Relaxed structures from a DFT study of a neutral As atom on Si's site in H-covered Si(111)

They can include metastable forms and reference structures, such as a clean host or a free molecule. Learned potentials proposed many of the starting structures, and made any amorphous part.

A slab (AsH18Si107), relaxed in r2SCAN+rVV10 with the first 27 atoms held:
126
Lattice="11.5311 0 0 -5.7655 9.9862 0 0 0 32.5" pbc="T T F"
H 0 2.219 6
H 3.844 2.219 6
H 7.687 2.219 6
H -1.922 5.548 6
H 1.922 5.548 6
H 5.766 5.548 6
H -3.844 8.877 6
H 0 8.877 6
H 3.844 8.877 6
Si 0 2.219 7.49
Si 3.844 2.219 7.49
Si 7.687 2.219 7.49
Si -1.922 5.548 7.49
Si 1.922 5.548 7.49
Si 5.766 5.548 7.49
Si -3.844 8.877 7.49
Si 0 8.877 7.49
Si 3.844 8.877 7.49
Si 1.922 1.11 8.275
Si 5.766 1.11 8.275
Si 9.609 1.11 8.275
Si 0 4.438 8.275
Si 3.844 4.438 8.275
Si 7.687 4.438 8.275
Si -1.922 7.767 8.275
Si 1.922 7.767 8.275
Si 5.766 7.767 8.275
Si 1.924 1.109 10.624
Si 5.768 1.108 10.624
Si 9.612 1.108 10.624
Si 0.002 4.437 10.624
Si 3.846 4.437 10.624
Si 7.69 4.436 10.624
Si -1.92 7.766 10.624
Si 1.924 7.766 10.624
Si 5.768 7.765 10.624
Si -1.919 3.327 11.409
Si 1.925 3.327 11.41
Si 5.769 3.327 11.41
Si -3.841 6.655 11.408
Si 0.003 6.655 11.41
Si 3.847 6.655 11.41
Si -5.762 9.984 11.408
Si -1.918 9.985 11.408
Si 1.925 9.984 11.409
Si -1.914 3.324 13.763
Si 1.929 3.324 13.763
Si 5.773 3.324 13.763
Si -3.836 6.652 13.761
Si 0.007 6.653 13.763
Si 3.851 6.653 13.763
Si -5.758 9.982 13.762
Si -1.914 9.982 13.761
Si 1.929 9.982 13.763
Si 0.009 2.213 14.545
Si 3.853 2.214 14.546
Si 7.697 2.214 14.547
Si -1.913 5.542 14.545
Si 1.931 5.543 14.547
Si 5.775 5.543 14.546
Si -3.833 8.871 14.542
Si 0.009 8.872 14.545
Si 3.853 8.872 14.545
Si 0.014 2.208 16.898
Si 3.859 2.21 16.9
Si 7.703 2.21 16.9
Si -1.909 5.539 16.898
Si 1.936 5.54 16.901
Si 5.781 5.539 16.899
Si -3.829 8.868 16.894
Si 0.014 8.87 16.898
Si 3.86 8.87 16.898
Si 1.939 1.097 17.675
Si 5.783 1.1 17.679
Si 9.627 1.099 17.68
Si 0.016 4.427 17.673
Si 3.861 4.428 17.676
Si 7.704 4.427 17.679
Si -1.905 7.757 17.675
Si 1.94 7.759 17.673
Si 5.785 7.758 17.675
Si 1.949 1.083 20.028
Si 5.793 1.096 20.032
Si 9.636 1.094 20.033
Si 0.016 4.418 20.025
Si 3.874 4.421 20.028
Si 7.713 4.422 20.032
Si -1.905 7.758 20.027
Si 1.947 7.764 20.025
Si 5.803 7.757 20.028
Si -1.896 3.307 20.812
Si 1.949 3.305 20.775
Si 5.797 3.311 20.812
Si -3.813 6.635 20.813
Si 0.03 6.64 20.772
Si 3.878 6.646 20.775
Si -5.736 9.969 20.815
Si -1.887 9.971 20.813
Si 1.954 9.975 20.812
Si 1.938 3.203 23.116
Si -0.043 6.682 23.113
Si 3.96 6.706 23.116
Si -1.897 3.303 23.162
Si 5.801 3.309 23.163
Si -3.807 6.643 23.164
Si -5.724 9.962 23.165
Si -1.891 9.962 23.164
Si 1.957 9.978 23.162
As 1.965 5.523 23.768
Si 0.012 2.188 23.94
Si 3.894 2.195 23.937
Si 7.72 2.201 23.939
Si -1.891 5.509 23.939
Si 5.812 5.516 23.937
Si -3.805 8.855 23.942
Si 0.049 8.869 23.939
Si 3.877 8.882 23.94
H 1.963 5.523 25.28
H 0.06 2.203 25.435
H 3.857 2.209 25.433
H 7.728 2.196 25.435
H -1.846 5.536 25.434
H 5.781 5.542 25.433
H 0.048 8.817 25.434
H 3.888 8.833 25.435
H -3.799 8.852 25.438

A slab (AsH18Si107), relaxed in r2SCAN+rVV10 with the first 27 atoms held:
126
Lattice="11.5311 0 0 -5.7655 9.9862 0 0 0 32.5" pbc="T T F"
H 0 2.219 6
H 3.844 2.219 6
H 7.687 2.219 6
H -1.922 5.548 6
H 1.922 5.548 6
H 5.766 5.548 6
H -3.844 8.877 6
H 0 8.877 6
H 3.844 8.877 6
Si 0 2.219 7.49
Si 3.844 2.219 7.49
Si 7.687 2.219 7.49
Si -1.922 5.548 7.49
Si 1.922 5.548 7.49
Si 5.766 5.548 7.49
Si -3.844 8.877 7.49
Si 0 8.877 7.49
Si 3.844 8.877 7.49
Si 1.922 1.11 8.275
Si 5.766 1.11 8.275
Si 9.609 1.11 8.275
Si 0 4.438 8.275
Si 3.844 4.438 8.275
Si 7.687 4.438 8.275
Si -1.922 7.767 8.275
Si 1.922 7.767 8.275
Si 5.766 7.767 8.275
Si 1.924 1.108 10.624
Si 5.768 1.108 10.624
Si 9.611 1.108 10.624
Si 0.002 4.437 10.624
Si 3.846 4.437 10.624
Si 7.69 4.437 10.624
Si -1.92 7.766 10.624
Si 1.924 7.766 10.624
Si 5.768 7.766 10.624
Si -1.919 3.327 11.409
Si 1.925 3.327 11.41
Si 5.769 3.327 11.409
Si -3.841 6.656 11.409
Si 0.003 6.656 11.409
Si 3.847 6.656 11.409
Si -5.762 9.984 11.409
Si -1.918 9.984 11.409
Si 1.925 9.984 11.409
Si -1.915 3.324 13.762
Si 1.929 3.324 13.763
Si 5.773 3.324 13.763
Si -3.836 6.653 13.762
Si 0.008 6.653 13.762
Si 3.851 6.653 13.762
Si -5.758 9.982 13.762
Si -1.914 9.982 13.762
Si 1.929 9.982 13.762
Si 0.009 2.214 14.545
Si 3.853 2.214 14.546
Si 7.697 2.214 14.545
Si -1.912 5.542 14.543
Si 1.931 5.543 14.545
Si 5.774 5.543 14.544
Si -3.835 8.872 14.544
Si 0.009 8.871 14.545
Si 3.853 8.871 14.546
Si 0.013 2.209 16.899
Si 3.859 2.21 16.899
Si 7.702 2.211 16.898
Si -1.909 5.54 16.896
Si 1.937 5.542 16.899
Si 5.782 5.542 16.897
Si -3.83 8.865 16.897
Si 0.015 8.868 16.898
Si 3.858 8.868 16.899
Si 1.939 1.099 17.673
Si 5.784 1.099 17.677
Si 9.625 1.098 17.678
Si 0.018 4.428 17.67
Si 3.862 4.429 17.673
Si 7.704 4.428 17.675
Si -1.904 7.757 17.675
Si 1.94 7.759 17.678
Si 5.783 7.757 17.675
Si 1.945 1.071 20.027
Si 5.795 1.093 20.027
Si 9.633 1.092 20.03
Si 0.003 4.436 20.024
Si 3.889 4.437 20.027
Si 7.713 4.427 20.027
Si -1.9 7.751 20.026
Si 1.949 7.756 20.03
Si 5.793 7.751 20.026
Si 1.951 3.312 20.704
Si -1.898 3.308 20.807
Si 5.802 3.308 20.803
Si -3.815 6.641 20.813
Si 0.03 6.647 20.807
Si 3.876 6.648 20.805
Si -5.741 9.963 20.805
Si -1.886 9.965 20.803
Si 1.952 9.969 20.813
As 1.952 3.311 23.105
Si -1.9 3.323 23.157
Si 5.812 3.327 23.151
Si -3.807 6.637 23.164
Si 0.016 6.642 23.157
Si 3.903 6.648 23.151
Si -5.728 9.939 23.151
Si -1.898 9.947 23.151
Si 1.956 9.967 23.163
Si -0.002 2.158 23.9
Si 3.917 2.177 23.905
Si 7.723 2.192 23.936
Si -1.888 5.529 23.94
Si 5.809 5.532 23.936
Si 1.974 5.58 23.9
Si -3.808 8.847 23.936
Si 0.041 8.86 23.936
Si 3.875 8.859 23.935
H 7.724 2.201 25.433
H 0.169 2.251 25.381
H 3.766 2.265 25.389
H 1.978 5.385 25.381
H -1.875 5.521 25.436
H 5.801 5.522 25.432
H 3.895 8.847 25.43
H -3.803 8.86 25.431
H 0.034 8.854 25.432

A slab (AsH18Si107), relaxed in r2SCAN+rVV10 with the first 27 atoms held:
126
Lattice="11.5311 0 0 -5.7655 9.9862 0 0 0 32.5" pbc="T T F"
H 0 2.219 6
H 3.844 2.219 6
H 7.687 2.219 6
H -1.922 5.548 6
H 1.922 5.548 6
H 5.766 5.548 6
H -3.844 8.877 6
H 0 8.877 6
H 3.844 8.877 6
Si 0 2.219 7.49
Si 3.844 2.219 7.49
Si 7.687 2.219 7.49
Si -1.922 5.548 7.49
Si 1.922 5.548 7.49
Si 5.766 5.548 7.49
Si -3.844 8.877 7.49
Si 0 8.877 7.49
Si 3.844 8.877 7.49
Si 1.922 1.11 8.275
Si 5.766 1.11 8.275
Si 9.609 1.11 8.275
Si 0 4.438 8.275
Si 3.844 4.438 8.275
Si 7.687 4.438 8.275
Si -1.922 7.767 8.275
Si 1.922 7.767 8.275
Si 5.766 7.767 8.275
Si 1.925 1.108 10.624
Si 5.768 1.108 10.624
Si 9.612 1.108 10.624
Si 0.003 4.437 10.624
Si 3.847 4.437 10.624
Si 7.69 4.437 10.625
Si -1.919 7.765 10.625
Si 1.925 7.765 10.624
Si 5.769 7.765 10.625
Si -1.918 3.326 11.408
Si 1.926 3.327 11.409
Si 5.769 3.326 11.409
Si -3.839 6.655 11.411
Si 0.004 6.655 11.408
Si 3.848 6.655 11.408
Si -5.762 9.984 11.408
Si -1.918 9.984 11.409
Si 1.926 9.984 11.408
Si -1.915 3.323 13.761
Si 1.93 3.324 13.762
Si 5.774 3.323 13.763
Si -3.835 6.653 13.766
Si 0.008 6.654 13.762
Si 3.853 6.654 13.761
Si -5.758 9.98 13.761
Si -1.913 9.982 13.763
Si 1.931 9.981 13.761
Si 0.01 2.213 14.541
Si 3.853 2.214 14.543
Si 7.698 2.212 14.543
Si -1.91 5.541 14.544
Si 1.932 5.543 14.541
Si 5.774 5.541 14.544
Si -3.834 8.872 14.544
Si 0.011 8.871 14.543
Si 3.854 8.871 14.544
Si 0.012 2.205 16.895
Si 3.866 2.207 16.896
Si 7.706 2.207 16.895
Si -1.907 5.54 16.899
Si 1.94 5.545 16.895
Si 5.788 5.538 16.899
Si -3.824 8.862 16.899
Si 0.02 8.867 16.895
Si 3.862 8.866 16.896
Si 1.942 1.099 17.662
Si 5.789 1.096 17.676
Si 9.627 1.094 17.678
Si 0.026 4.423 17.658
Si 3.863 4.427 17.662
Si 7.709 4.422 17.676
Si -1.897 7.756 17.676
Si 1.944 7.76 17.678
Si 5.786 7.755 17.677
Si 1.935 1.011 20.009
Si 5.796 1.092 20.026
Si 9.631 1.088 20.027
Si 7.719 4.426 20.024
Si -0.03 4.456 20.006
Si 3.935 4.477 20.01
Si -1.896 7.746 20.024
Si 5.802 7.746 20.025
Si 1.952 7.759 20.027
Si -1.897 3.295 20.824
As 1.96 3.307 20.774
Si 5.81 3.299 20.821
Si -3.809 6.638 20.818
Si 0.042 6.654 20.824
Si 3.875 6.663 20.822
Si -1.874 9.963 20.82
Si 1.952 9.969 20.817
Si 5.777 9.956 20.822
Si -1.891 3.312 23.171
Si 1.96 3.307 23.171
Si 5.812 3.312 23.169
Si -3.805 6.635 23.168
Si 0.03 6.639 23.171
Si 3.89 6.642 23.168
Si -5.729 9.954 23.167
Si -1.884 9.955 23.169
Si 1.96 9.964 23.167
Si 0.034 2.19 23.899
Si 3.893 2.191 23.902
Si 7.728 2.192 23.934
Si -1.885 5.527 23.936
Si 1.964 5.534 23.899
Si 5.808 5.528 23.932
Si -3.805 8.851 23.932
Si 0.044 8.855 23.934
Si 3.881 8.855 23.935
H 0.107 2.223 25.393
H 3.827 2.229 25.396
H 7.73 2.195 25.43
H -1.876 5.522 25.432
H 1.972 5.454 25.393
H 5.805 5.524 25.428
H -3.802 8.855 25.428
H 0.043 8.852 25.43
H 3.887 8.852 25.431

A slab (AsH18Si107), relaxed in r2SCAN+rVV10 with the first 27 atoms held:
126
Lattice="11.5311 0 0 -5.7655 9.9862 0 0 0 32.5" pbc="T T F"
H 0 2.219 6
H 3.844 2.219 6
H 7.687 2.219 6
H -1.922 5.548 6
H 1.922 5.548 6
H 5.766 5.548 6
H -3.844 8.877 6
H 0 8.877 6
H 3.844 8.877 6
Si 0 2.219 7.49
Si 3.844 2.219 7.49
Si 7.687 2.219 7.49
Si -1.922 5.548 7.49
Si 1.922 5.548 7.49
Si 5.766 5.548 7.49
Si -3.844 8.877 7.49
Si 0 8.877 7.49
Si 3.844 8.877 7.49
Si 1.922 1.11 8.275
Si 5.766 1.11 8.275
Si 9.609 1.11 8.275
Si 0 4.438 8.275
Si 3.844 4.438 8.275
Si 7.687 4.438 8.275
Si -1.922 7.767 8.275
Si 1.922 7.767 8.275
Si 5.766 7.767 8.275
Si 1.925 1.108 10.624
Si 5.768 1.108 10.623
Si 9.612 1.108 10.624
Si 0.003 4.437 10.624
Si 3.846 4.436 10.624
Si 7.69 4.436 10.624
Si -1.919 7.765 10.624
Si 1.925 7.765 10.624
Si 5.768 7.765 10.626
Si -1.918 3.326 11.408
Si 1.926 3.326 11.409
Si 5.77 3.326 11.407
Si -3.838 6.654 11.409
Si 0.004 6.655 11.408
Si 3.846 6.654 11.41
Si -5.762 9.985 11.409
Si -1.917 9.984 11.407
Si 1.926 9.984 11.408
Si -1.915 3.322 13.762
Si 1.931 3.324 13.763
Si 5.775 3.324 13.76
Si -3.835 6.652 13.762
Si 0.009 6.654 13.762
Si 3.852 6.654 13.763
Si -5.758 9.981 13.763
Si -1.913 9.981 13.76
Si 1.931 9.981 13.76
Si 0.01 2.217 14.544
Si 3.855 2.213 14.54
Si 7.697 2.212 14.542
Si -1.908 5.54 14.541
Si 1.929 5.54 14.544
Si 5.776 5.541 14.54
Si -3.833 8.871 14.54
Si 0.011 8.872 14.542
Si 3.854 8.87 14.54
Si 0.017 2.192 16.901
Si 3.865 2.207 16.891
Si 7.704 2.206 16.893
Si -1.92 5.547 16.898
Si 1.954 5.546 16.901
Si 5.783 5.54 16.891
Si -3.829 8.866 16.892
Si 0.019 8.869 16.894
Si 3.864 8.865 16.891
Si 0.021 4.426 17.613
Si 1.95 1.094 17.67
Si 5.787 1.097 17.676
Si 9.625 1.092 17.671
Si 3.871 4.422 17.669
Si 7.703 4.423 17.672
Si -1.901 7.761 17.672
Si 1.945 7.762 17.671
Si 5.786 7.755 17.676
Si 1.942 1.078 20.017
Si 5.793 1.094 20.026
Si 9.64 1.069 20.018
As 0.025 4.424 20.033
Si 3.881 4.437 20.017
Si 7.706 4.433 20.02
Si 5.796 7.749 20.026
Si -1.908 7.753 20.02
Si 1.972 7.76 20.018
Si 2.007 3.28 20.828
Si 5.796 3.306 20.817
Si 9.585 3.26 20.821
Si -3.814 6.64 20.819
Si 3.882 6.644 20.815
Si 0.048 6.712 20.821
Si -5.734 9.96 20.815
Si -1.887 9.971 20.817
Si 1.948 9.971 20.816
Si -1.879 3.307 23.168
Si 1.953 3.311 23.174
Si 5.803 3.311 23.166
Si -3.809 6.637 23.169
Si 0.04 6.632 23.167
Si 3.886 6.639 23.165
Si -5.728 9.959 23.165
Si -1.888 9.963 23.166
Si 1.962 9.963 23.164
Si 0.039 2.19 23.925
Si 3.885 2.196 23.92
Si 7.726 2.196 23.92
Si -1.884 5.526 23.92
Si 1.967 5.529 23.925
Si 5.805 5.526 23.931
Si -3.805 8.854 23.931
Si 0.039 8.855 23.92
Si 3.883 8.854 23.93
H 0.042 2.2 25.42
H 3.869 2.205 25.416
H 7.747 2.202 25.416
H -1.862 5.514 25.416
H 1.959 5.521 25.421
H 5.806 5.525 25.427
H 0.045 8.834 25.416
H -3.803 8.854 25.427
H 3.887 8.852 25.426

A slab (AsH18Si107), relaxed in r2SCAN+rVV10 with the first 27 atoms held:
126
Lattice="11.5311 0 0 -5.7655 9.9862 0 0 0 32.5" pbc="T T F"
H 0 2.219 6
H 3.844 2.219 6
H 7.687 2.219 6
H -1.922 5.548 6
H 1.922 5.548 6
H 5.766 5.548 6
H -3.844 8.877 6
H 0 8.877 6
H 3.844 8.877 6
Si 0 2.219 7.49
Si 3.844 2.219 7.49
Si 7.687 2.219 7.49
Si -1.922 5.548 7.49
Si 1.922 5.548 7.49
Si 5.766 5.548 7.49
Si -3.844 8.877 7.49
Si 0 8.877 7.49
Si 3.844 8.877 7.49
Si 1.922 1.11 8.275
Si 5.766 1.11 8.275
Si 9.609 1.11 8.275
Si 0 4.438 8.275
Si 3.844 4.438 8.275
Si 7.687 4.438 8.275
Si -1.922 7.767 8.275
Si 1.922 7.767 8.275
Si 5.766 7.767 8.275
Si 1.927 1.088 10.628
Si 5.775 1.104 10.621
Si 9.613 1.104 10.622
Si -0.011 4.445 10.627
Si 3.865 4.444 10.628
Si 7.692 4.438 10.622
Si -1.919 7.763 10.622
Si 1.929 7.766 10.622
Si 5.774 7.762 10.621
Si 1.931 3.324 11.346
Si 5.78 3.319 11.402
Si 9.612 3.32 11.404
Si -3.835 6.653 11.409
Si 0.009 6.659 11.404
Si 3.854 6.659 11.404
Si -1.906 9.978 11.402
Si 1.931 9.981 11.407
Si 5.769 9.977 11.403
Si 5.79 3.334 13.749
Si -1.914 9.962 13.749
Si -1.915 3.331 13.752
As 1.935 3.321 13.764
Si -3.825 6.647 13.758
Si 0.002 6.65 13.752
Si 3.881 6.656 13.75
Si -5.746 9.955 13.75
Si 1.937 9.977 13.757
Si 7.706 2.203 14.546
Si -1.904 5.537 14.548
Si 5.792 5.54 14.546
Si -3.824 8.857 14.546
Si 0.023 8.868 14.546
Si 3.858 8.868 14.545
Si -0.035 2.16 14.557
Si 3.918 2.176 14.562
Si 1.956 5.608 14.557
Si 0.035 2.204 16.906
Si 3.866 2.206 16.911
Si 7.716 2.206 16.895
Si -1.895 5.533 16.898
Si 1.952 5.526 16.906
Si 5.798 5.534 16.896
Si -3.815 8.856 16.896
Si 0.025 8.858 16.895
Si 3.875 8.859 16.894
Si 1.954 1.085 17.681
Si 5.8 1.09 17.672
Si 9.639 1.091 17.671
Si 0.028 4.422 17.678
Si 3.881 4.423 17.681
Si 7.719 4.421 17.679
Si -1.891 7.748 17.679
Si 5.797 7.749 17.679
Si 1.953 7.75 17.671
Si 1.961 1.087 20.033
Si 5.802 1.089 20.027
Si 9.651 1.088 20.026
Si 0.04 4.415 20.031
Si 3.883 4.416 20.033
Si 7.726 4.417 20.031
Si -1.884 7.744 20.031
Si 1.962 7.742 20.026
Si 5.805 7.744 20.031
Si -1.881 3.305 20.812
Si 1.963 3.305 20.816
Si 5.807 3.305 20.815
Si -3.803 6.634 20.816
Si 0.041 6.634 20.812
Si 3.885 6.635 20.815
Si -5.725 9.962 20.815
Si -1.881 9.962 20.815
Si 1.963 9.963 20.804
Si -1.877 3.303 23.164
Si 1.966 3.303 23.168
Si 5.809 3.303 23.167
Si -3.8 6.632 23.168
Si 0.044 6.632 23.164
Si 3.887 6.632 23.166
Si -5.722 9.961 23.166
Si -1.878 9.961 23.167
Si 1.965 9.961 23.156
Si 0.044 2.194 23.928
Si 3.889 2.193 23.929
Si 7.733 2.192 23.924
Si -1.877 5.522 23.927
Si 1.966 5.522 23.928
Si 5.81 5.522 23.928
Si -3.799 8.852 23.928
Si 0.046 8.851 23.924
Si 3.886 8.852 23.924
H 0.044 2.193 25.424
H 3.89 2.192 25.425
H 7.736 2.185 25.42
H -1.873 5.52 25.423
H 1.966 5.523 25.424
H 5.81 5.521 25.424
H -3.798 8.852 25.424
H 0.054 8.851 25.42
H 3.881 8.855 25.42

A slab (AsH17Si107), relaxed in r2SCAN+rVV10 with the first 27 atoms held:
125
Lattice="11.5311 0 0 -5.7655 9.9862 0 0 0 32.5" pbc="T T F"
H 0 2.219 6
H 3.844 2.219 6
H 7.687 2.219 6
H -1.922 5.548 6
H 1.922 5.548 6
H 5.766 5.548 6
H -3.844 8.877 6
H 0 8.877 6
H 3.844 8.877 6
Si 0 2.219 7.49
Si 3.844 2.219 7.49
Si 7.687 2.219 7.49
Si -1.922 5.548 7.49
Si 1.922 5.548 7.49
Si 5.766 5.548 7.49
Si -3.844 8.877 7.49
Si 0 8.877 7.49
Si 3.844 8.877 7.49
Si 1.922 1.11 8.275
Si 5.766 1.11 8.275
Si 9.609 1.11 8.275
Si 0 4.438 8.275
Si 3.844 4.438 8.275
Si 7.687 4.438 8.275
Si -1.922 7.767 8.275
Si 1.922 7.767 8.275
Si 5.766 7.767 8.275
Si 1.922 1.109 10.624
Si 5.766 1.109 10.625
Si 9.61 1.109 10.625
Si 0 4.438 10.624
Si 3.844 4.438 10.624
Si 7.688 4.438 10.625
Si -1.921 7.767 10.624
Si 1.922 7.767 10.624
Si 5.766 7.767 10.624
Si 0.001 -0.001 11.41
Si 3.844 -0.001 11.41
Si 7.688 -0.001 11.41
Si -1.921 3.328 11.41
Si 1.923 3.328 11.41
Si 5.767 3.328 11.41
Si -3.843 6.657 11.41
Si 0.001 6.657 11.41
Si 3.845 6.657 11.41
Si 7.689 -0.001 13.764
Si -1.92 3.328 13.764
Si 1.923 3.327 13.763
Si 5.767 3.328 13.764
Si -3.842 6.658 13.764
Si 0.001 6.657 13.763
Si 3.845 6.657 13.763
Si -5.763 9.985 13.764
Si -1.921 9.985 13.764
Si 0.002 2.217 14.548
Si 3.845 2.217 14.548
Si 7.689 2.218 14.549
Si -1.92 5.547 14.548
Si 1.924 5.547 14.547
Si 5.768 5.547 14.548
Si 0.001 8.876 14.549
Si 3.846 8.875 14.548
Si -3.842 8.875 14.553
Si 0.003 2.216 16.902
Si 3.846 2.216 16.902
Si 7.69 2.218 16.903
Si -1.92 5.547 16.902
Si 1.924 5.546 16.9
Si 5.769 5.547 16.902
Si -3.841 8.875 16.909
Si 0.001 8.875 16.902
Si 3.847 8.875 16.902
Si 1.925 1.109 17.693
Si 5.768 1.108 17.688
Si 9.612 1.108 17.688
Si 0.002 4.436 17.683
Si 3.848 4.436 17.682
Si 7.69 4.437 17.688
Si -1.918 7.764 17.693
Si 1.925 7.766 17.683
Si 5.767 7.765 17.693
Si 1.925 1.11 20.049
Si 5.769 1.108 20.042
Si 9.613 1.107 20.042
Si 0.002 4.435 20.034
Si 3.849 4.435 20.034
Si 7.691 4.436 20.042
Si -1.916 7.764 20.048
Si 1.925 7.767 20.034
Si 5.767 7.764 20.049
Si -1.917 3.326 20.828
Si 1.926 3.336 20.824
Si 5.769 3.327 20.828
Si -3.84 6.655 20.83
Si 0.012 6.65 20.824
Si 3.839 6.65 20.825
Si -5.762 9.984 20.83
Si -1.917 9.984 20.83
Si 1.926 9.983 20.828
Si -1.917 3.326 23.18
Si 5.77 3.327 23.181
Si 1.926 3.376 23.173
Si 0.048 6.63 23.173
Si 3.805 6.63 23.173
Si -3.839 6.655 23.181
Si -5.761 9.984 23.181
Si -1.917 9.984 23.182
Si 1.926 9.983 23.18
Si 0.015 2.23 23.938
Si 3.839 2.231 23.939
Si 7.693 2.216 23.943
Si -1.9 5.546 23.939
Si 5.753 5.546 23.939
Si -3.839 8.874 23.942
Si 0.013 8.858 23.939
Si 3.841 8.858 23.938
As 1.926 5.545 24.211
H 0.017 2.233 25.434
H 3.837 2.233 25.435
H 7.693 2.216 25.439
H -1.896 5.547 25.434
H 5.751 5.548 25.435
H -3.839 8.874 25.438
H 0.013 8.855 25.435
H 3.841 8.855 25.434
